Relaxed structures: Sr18Al17SnSi36

A second Sn atom was put on Al sites at different distances from the first, in Sn-doped SrAlSi2. All runs used one cell of 72 atoms, in which the atoms and the lattice relaxed.

Sr18Al17SnSi36 (R3m), relaxed in r2SCAN:
{"group": "R3m", "cell": {"a": 12.387, "c": 37.362}, "sites": [["Al", "3a", 0, 0, 0.0799], ["Al", "3a", 0, 0, 0.4133], ["Al", "9b", 0.2197, 0.4394, 0.3631], ["Al", "9b", 0.2214, 0.1107, 0.3641], ["Al", "9b", 0.2217, 0.1108, 0.0306], ["Al", "18c", 0.0017, 0.3314, 0.0796], ["Si", "3a", 0, 0, 0.0106], ["Si", "3a", 0, 0, 0.2124], ["Si", "3a", 0, 0, 0.3441], ["Si", "3a", 0, 0, 0.5472], ["Si", "3a", 0, 0, 0.6781], ["Si", "3a", 0, 0, 0.8788], ["Si", "9b", 0.2163, 0.4327, 0.4341], ["Si", "9b", 0.2215, 0.1108, 0.4336], ["Si", "9b", 0.2218, 0.1109, 0.1], ["Si", "9b", 0.2219, 0.111, 0.2318], ["Si", "9b", 0.222, 0.4441, 0.2324], ["Si", "9b", 0.2222, 0.4444, 0.565], ["Si", "18c", 0.0001, 0.3338, 0.8795], ["Si", "18c", 0.0005, 0.3348, 0.6773], ["Sn", "3a", 0, 0, 0.7501], ["Sr", "9b", 0.109, 0.5545, 0.4898], ["Sr", "9b", 0.1097, 0.2194, 0.4906], ["Sr", "9b", 0.1102, 0.5551, 0.2886], ["Sr", "9b", 0.1107, 0.2213, 0.2883], ["Sr", "9b", 0.111, 0.2219, 0.9547], ["Sr", "9b", 0.1111, 0.5555, 0.8226]]}

Sr18Al17SnSi36 (R3m), relaxed in PBEsol:
{"group": "R3m", "cell": {"a": 12.346, "c": 36.569}, "sites": [["Al", "3a", 0, 0, 0.0804], ["Al", "3a", 0, 0, 0.4138], ["Al", "9b", 0.2197, 0.4395, 0.3626], ["Al", "9b", 0.2214, 0.1107, 0.3636], ["Al", "9b", 0.2216, 0.1108, 0.03], ["Al", "18c", 0.0017, 0.3313, 0.0801], ["Si", "3a", 0, 0, 0.0095], ["Si", "3a", 0, 0, 0.2132], ["Si", "3a", 0, 0, 0.343], ["Si", "3a", 0, 0, 0.548], ["Si", "3a", 0, 0, 0.6771], ["Si", "3a", 0, 0, 0.8793], ["Si", "9b", 0.2161, 0.4323, 0.4351], ["Si", "9b", 0.2214, 0.1107, 0.4347], ["Si", "9b", 0.2216, 0.1108, 0.1011], ["Si", "9b", 0.222, 0.111, 0.2311], ["Si", "9b", 0.222, 0.4441, 0.2318], ["Si", "9b", 0.2221, 0.1111, 0.8977], ["Si", "18c", 0.0002, 0.3337, 0.8801], ["Si", "18c", 0.0005, 0.3349, 0.6761], ["Sn", "3a", 0, 0, 0.7507], ["Sr", "9b", 0.1091, 0.5546, 0.4902], ["Sr", "9b", 0.1096, 0.2192, 0.4913], ["Sr", "9b", 0.1103, 0.5551, 0.2881], ["Sr", "9b", 0.1107, 0.2214, 0.2877], ["Sr", "9b", 0.1109, 0.5555, 0.8233], ["Sr", "9b", 0.1109, 0.2219, 0.954]]}

Sr9Al8SnSi18 (C2/m), close pair, relaxed in r2SCAN:
{"group": "C2/m", "cell": {"a": 21.531, "b": 12.422, "c": 14.356, "beta": 119.95}, "sites": [["Al", "4i", 0.0868, 0.5, 0.4264], ["Al", "4i", 0.2467, 0.5, 0.5743], ["Al", "8j", 0.0793, 0.3362, 0.5734], ["Al", "8j", 0.0883, 0.1731, 0.4246], ["Al", "8j", 0.2485, 0.1661, 0.5728], ["Si", "4i", 0.0172, 0, 0.3675], ["Si", "4i", 0.0457, 0.5, 0.971], ["Si", "4i", 0.1192, 0, 0.0246], ["Si", "4i", 0.1563, 0.5, 0.635], ["Si", "4i", 0.1773, 0.5, 0.3661], ["Si", "4i", 0.2118, 0, 0.9684], ["Si", "8j", 0.0107, 0.3347, 0.3656], ["Si", "8j", 0.0456, 0.1671, 0.9707], ["Si", "8j", 0.12, 0.3335, 0.0276], ["Si", "8j", 0.1604, 0.1766, 0.6365], ["Si", "8j", 0.1781, 0.1665, 0.3649], ["Si", "8j", 0.213, 0.3337, 0.9726], ["Sn", "4i", 0.087, 0, 0.5868], ["Sr", "4i", 0.0667, 0, 0.1955], ["Sr", "4i", 0.1012, 0.5, 0.8033], ["Sr", "4i", 0.2304, 0.5, 0.196], ["Sr", "8j", 0.0661, 0.3339, 0.1975], ["Sr", "8j", 0.1006, 0.169, 0.8026], ["Sr", "8j", 0.2303, 0.1644, 0.1928]]}

Sr9Al8SnSi18 (C2/m), close pair, relaxed in PBEsol:
{"group": "C2/m", "cell": {"a": 21.456, "b": 12.372, "c": 14.125, "beta": 120.36}, "sites": [["Al", "4i", 0.0865, 0.5, 0.4252], ["Al", "4i", 0.2472, 0.5, 0.576], ["Al", "8j", 0.0797, 0.3362, 0.5749], ["Al", "8j", 0.088, 0.1731, 0.4234], ["Al", "8j", 0.249, 0.1661, 0.5741], ["Si", "4i", 0.0164, 0, 0.3644], ["Si", "4i", 0.0463, 0.5, 0.9727], ["Si", "4i", 0.1187, 0, 0.0231], ["Si", "4i", 0.1575, 0.5, 0.6384], ["Si", "4i", 0.1762, 0.5, 0.363], ["Si", "4i", 0.2121, 0, 0.9692], ["Si", "8j", 0.0097, 0.3349, 0.3624], ["Si", "8j", 0.0458, 0.1671, 0.9715], ["Si", "8j", 0.1196, 0.3334, 0.0263], ["Si", "8j", 0.1616, 0.177, 0.6397], ["Si", "8j", 0.1771, 0.1665, 0.3615], ["Si", "8j", 0.2134, 0.3337, 0.9738], ["Sn", "4i", 0.0874, 0, 0.5882], ["Sr", "4i", 0.0664, 0, 0.1944], ["Sr", "4i", 0.1017, 0.5, 0.8045], ["Sr", "4i", 0.2302, 0.5, 0.1954], ["Sr", "8j", 0.0657, 0.3338, 0.1964], ["Sr", "8j", 0.1008, 0.1687, 0.803], ["Sr", "8j", 0.2297, 0.164, 0.1914]]}

Sr9Al8SnSi18 (P1), middle pair, relaxed in r2SCAN:
72
Lattice="6.2135 10.7571 -0.0032 -12.4266 -0.0002 0.0001 6.2132 3.5824 12.4444" pbc="T T T"
Si -8.284 2.397 0.335
Si -6.213 5.972 0.3
Si -2.071 5.97 0.339
Si 2.07 5.972 0.3
Si 4.142 9.567 0.333
Si -4.138 2.394 0.351
Si -0.004 2.394 0.351
Si -4.146 9.564 0.364
Si 0.004 9.564 0.364
Sr -6.215 3.616 2.413
Sr 2.072 3.616 2.413
Sr -4.17 7.138 2.403
Sr 0.028 7.138 2.403
Sr 4.142 7.141 2.361
Sr -2.071 10.782 2.427
Sr 2.093 10.768 2.442
Sr 6.192 10.768 2.442
Sr -2.071 3.59 2.462
Si -6.208 1.324 4.539
Si 2.066 1.324 4.539
Si -2.071 8.228 4.498
Si 2.192 8.295 4.532
Si 6.093 8.295 4.532
Si -4.148 4.779 4.56
Si 0.007 4.78 4.56
Si 4.142 4.788 4.55
Si 4.142 11.958 4.564
Sn -4.175 9.574 5.19
Sn 0.032 9.574 5.191
Al -8.284 2.426 5.344
Al -4.109 2.409 5.334
Al -0.034 2.409 5.335
Al -6.213 5.936 5.332
Al 2.071 5.936 5.332
Al 4.142 9.603 5.346
Al -2.071 5.894 5.35
Al -4.15 4.777 7.163
Al 0.008 4.777 7.163
Al 4.142 4.787 7.156
Al -2.071 8.309 7.227
Al 2.12 8.329 7.191
Al 6.164 8.329 7.191
Al 0.004 12.005 7.194
Al 4.142 11.957 7.165
Al 8.28 12.006 7.194
Si -8.285 2.409 7.914
Si -4.131 2.398 7.912
Si -0.011 2.398 7.913
Si -2.071 5.94 7.917
Si -6.218 5.958 7.908
Si 2.076 5.958 7.908
Si -4.156 9.561 7.875
Si 0.014 9.561 7.875
Si 4.142 9.57 7.915
Sr -6.212 3.591 10.006
Sr -2.071 3.58 10.017
Sr 2.069 3.591 10.006
Sr -4.151 7.153 9.984
Sr 0.009 7.153 9.984
Sr 4.142 7.16 9.996
Sr -2.071 10.764 9.968
Sr 2.078 10.761 9.991
Sr 6.206 10.761 9.991
Si -4.145 4.779 12.099
Si 0.003 4.779 12.099
Si 4.142 4.782 12.094
Si -2.071 8.362 12.053
Si 2.074 8.361 12.074
Si 6.21 8.361 12.074
Si 0.002 11.952 12.076
Si 4.142 11.95 12.098
Si 8.283 11.952 12.076

Sr9Al8SnSi18 (P1), middle pair, relaxed in PBEsol:
72
Lattice="6.1903 10.7179 -0.0037 -12.3805 0 0 6.1903 3.5685 12.1913" pbc="T T T"
Si -8.254 2.387 0.317
Si -4.124 2.385 0.331
Si -0.003 2.385 0.331
Si -6.189 5.951 0.276
Si -2.063 5.95 0.321
Si 2.063 5.951 0.276
Si -4.13 9.529 0.346
Si 0.003 9.529 0.346
Si 4.127 9.53 0.314
Sr -4.16 7.113 2.345
Sr 0.033 7.113 2.345
Sr 4.127 7.111 2.296
Sr -6.193 3.607 2.35
Sr -2.063 3.577 2.399
Sr 2.066 3.607 2.35
Sr -2.063 10.741 2.375
Sr 2.084 10.727 2.384
Sr 6.17 10.727 2.384
Si -6.184 1.325 4.409
Si 2.057 1.325 4.409
Si -4.134 4.761 4.428
Si 0.007 4.761 4.428
Si 4.127 4.771 4.417
Si -2.063 8.192 4.369
Si 2.19 8.263 4.401
Si 6.063 8.263 4.401
Si 4.127 11.917 4.433
Sn -4.16 9.539 5.063
Sn 0.033 9.539 5.063
Al -8.253 2.417 5.218
Al -4.093 2.4 5.212
Al -0.034 2.4 5.211
Al -6.19 5.915 5.206
Al -2.064 5.869 5.227
Al 2.063 5.915 5.206
Al 4.127 9.571 5.223
Al -4.135 4.758 7.037
Al 0.008 4.758 7.036
Al 4.127 4.768 7.027
Al 4.127 11.914 7.04
Al -2.063 8.277 7.093
Al 2.113 8.299 7.06
Al 6.141 8.298 7.06
Al 0.005 11.96 7.063
Al 8.249 11.96 7.064
Si -4.142 9.525 7.749
Si 0.015 9.525 7.749
Si -8.253 2.401 7.792
Si -4.115 2.39 7.793
Si -0.011 2.39 7.793
Si -6.195 5.934 7.787
Si -2.063 5.914 7.797
Si 2.069 5.934 7.787
Si 4.127 9.536 7.795
Sr -6.188 3.576 9.815
Sr -2.063 3.564 9.828
Sr 2.061 3.576 9.815
Sr -4.136 7.129 9.788
Sr 0.009 7.129 9.788
Sr 4.127 7.133 9.803
Sr -2.063 10.722 9.769
Sr 2.069 10.722 9.798
Sr 6.185 10.722 9.797
Si -2.063 8.33 11.813
Si 2.068 8.33 11.838
Si 6.186 8.33 11.838
Si 0.001 11.909 11.838
Si 8.253 11.909 11.838
Si -4.129 4.76 11.865
Si 0.002 4.76 11.865
Si 4.127 4.763 11.862
Si 4.127 11.906 11.863

Sr9Al8SnSi18 (C2/m), far pair, relaxed in r2SCAN:
{"group": "C2/m", "cell": {"a": 21.523, "b": 12.423, "c": 14.36, "beta": 119.96}, "sites": [["Al", "4i", 0.0798, 0, 0.5739], ["Al", "4i", 0.2497, 0, 0.4234], ["Al", "8j", 0.0814, 0.3295, 0.5758], ["Al", "8j", 0.0876, 0.1634, 0.4273], ["Al", "8j", 0.2459, 0.169, 0.5733], ["Si", "4i", 0.0104, 0, 0.3654], ["Si", "4i", 0.0456, 0.5, 0.9704], ["Si", "4i", 0.1211, 0, 0.0303], ["Si", "4i", 0.1553, 0.5, 0.6318], ["Si", "4i", 0.1828, 0.5, 0.3638], ["Si", "4i", 0.2138, 0, 0.9751], ["Si", "8j", 0.0079, 0.324, 0.3636], ["Si", "8j", 0.0463, 0.1661, 0.9724], ["Si", "8j", 0.1203, 0.3331, 0.0272], ["Si", "8j", 0.1563, 0.1648, 0.6352], ["Si", "8j", 0.177, 0.1673, 0.3655], ["Si", "8j", 0.2127, 0.3332, 0.9708], ["Sn", "4i", 0.0831, 0.5, 0.4152], ["Sr", "4i", 0.0653, 0, 0.1973], ["Sr", "4i", 0.1016, 0.5, 0.8029], ["Sr", "4i", 0.2321, 0.5, 0.1927], ["Sr", "8j", 0.0657, 0.3319, 0.1953], ["Sr", "8j", 0.1026, 0.1641, 0.8062], ["Sr", "8j", 0.2325, 0.1675, 0.1982]]}

Sr9Al8SnSi18 (C2/m), far pair, relaxed in PBEsol:
{"group": "C2/m", "cell": {"a": 21.44, "b": 12.378, "c": 14.128, "beta": 120.37}, "sites": [["Al", "4i", 0.0803, 0, 0.0754], ["Al", "4i", 0.2493, 0, 0.9223], ["Al", "8j", 0.0819, 0.3296, 0.077], ["Al", "8j", 0.0872, 0.1633, 0.926], ["Al", "8j", 0.2464, 0.1691, 0.0747], ["Si", "4i", 0.0093, 0, 0.8622], ["Si", "4i", 0.0459, 0.5, 0.4712], ["Si", "4i", 0.1208, 0, 0.5294], ["Si", "4i", 0.1563, 0.5, 0.1346], ["Si", "4i", 0.1819, 0.5, 0.8605], ["Si", "4i", 0.2143, 0, 0.4766], ["Si", "8j", 0.0068, 0.3236, 0.8604], ["Si", "8j", 0.0467, 0.1663, 0.4734], ["Si", "8j", 0.1199, 0.3332, 0.5263], ["Si", "8j", 0.1575, 0.1647, 0.1385], ["Si", "8j", 0.1759, 0.1673, 0.8623], ["Si", "8j", 0.2128, 0.3331, 0.4716], ["Sn", "4i", 0.0825, 0.5, 0.9134], ["Sr", "4i", 0.0649, 0, 0.6964], ["Sr", "4i", 0.1017, 0.5, 0.3032], ["Sr", "4i", 0.2318, 0.5, 0.6914], ["Sr", "8j", 0.0654, 0.3321, 0.6946], ["Sr", "8j", 0.103, 0.1639, 0.3072], ["Sr", "8j", 0.2323, 0.1674, 0.6975]]}
